Relaxed point defects in PtS2 (R-3m)

Each is one defect in a periodic cell, named by the atoms that it adds and removes. Nearby atoms may have rearranged, and its site needn't be the most stable one. Unless it was free, the lattice is the bulk crystal's, which may come from another functional.

S in place of one Pt atom (Pt31S65, charge -2), relaxed in r2SCAN+rVV10:
96
Lattice="-7.0576 -4.0747 11.046 0 8.1494 11.046 -7.0576 4.0747 -11.046" pbc="T T T"
S -7.058 4.075 -6.787
Pt -3.53 2.038 -5.525
Pt -5.295 5.091 -5.529
S -8.814 3.055 -4.291
S -5.3 3.051 -4.292
S -7.059 6.106 -4.287
S -10.612 2.034 -1.269
S -7.058 2.023 -1.254
S -3.506 2.029 -1.257
S -8.83 5.084 -1.236
S -5.29 5.087 -1.234
S -7.061 8.106 -1.19
S -14.084 0.005 -0.002
Pt -10.651 0.001 -0.004
Pt -7.058 0 0.002
Pt -8.836 3.037 -0.015
Pt -5.28 3.039 -0.013
Pt -7.059 6.071 0.029
Pt -3.53 6.113 -0.002
Pt -8.81 9.108 0.068
Pt -5.3 9.113 0.057
S -8.857 1.007 1.226
S -5.259 1.007 1.229
S -12.425 1.084 1.185
S -1.721 1.095 1.228
S -7.058 4.023 1.244
S -10.584 4.055 1.244
S -3.534 4.064 1.246
S -8.814 7.072 1.291
S -5.315 7.088 1.297
S -7.047 9.69 1.539
S -10.583 0.001 4.28
S -7.06 0.002 4.299
S -3.532 0.001 4.273
S -8.827 3.05 4.286
S -12.352 3.055 4.275
S -5.297 3.051 4.288
S -1.766 3.057 4.27
S -10.597 6.112 4.279
S -7.059 6.111 4.267
S -3.527 6.113 4.276
S -8.834 9.174 4.264
S -5.294 9.17 4.256
Pt -7.058 -2.036 5.542
Pt -3.53 -2.037 5.522
Pt -8.824 1.016 5.537
Pt -5.291 1.016 5.535
Pt -1.763 1.018 5.511
Pt -10.592 4.076 5.524
Pt -7.059 4.076 5.522
Pt -3.526 4.075 5.52
Pt -0.001 4.075 5.521
Pt -8.826 7.135 5.509
Pt -5.293 7.136 5.508
Pt -1.764 7.135 5.529
Pt -7.059 10.186 5.501
S -7.058 8.149 6.746
S -8.824 -1.02 6.786
S -5.283 -1.024 6.779
S -10.589 2.039 6.77
S -7.057 2.039 6.777
S -3.52 2.038 6.765
S -12.352 5.094 6.773
S -8.821 5.1 6.756
S -5.291 5.101 6.759
S -1.762 5.094 6.768
S -10.586 8.149 6.77
S -3.535 8.152 6.763
S -7.07 -1.535 9.499
S -8.805 1.062 9.748
S -5.304 1.076 9.753
S -10.581 4.088 9.797
S -7.059 4.127 9.802
S -3.534 4.086 9.804
S -1.75 7.031 9.811
S -12.399 7.064 9.828
S -8.857 7.146 9.822
S -5.26 7.145 9.826
Pt -8.816 -0.964 10.987
Pt -5.309 -0.959 10.971
Pt -3.532 2.034 11.047
Pt -7.058 2.077 11.014
Pt -3.46 8.145 11.049
Pt -8.835 5.111 11.059
Pt -5.279 5.11 11.062
S -7.057 0.043 12.234
S -8.827 3.063 12.276
S -5.289 3.064 12.283
S -10.609 6.118 12.305
S -7.056 6.125 12.302
S -3.502 6.114 12.312
S -7.06 2.045 15.331
S -8.818 5.098 15.335
S -5.304 5.095 15.334
Pt -5.297 3.059 16.578
S -7.059 4.076 17.833
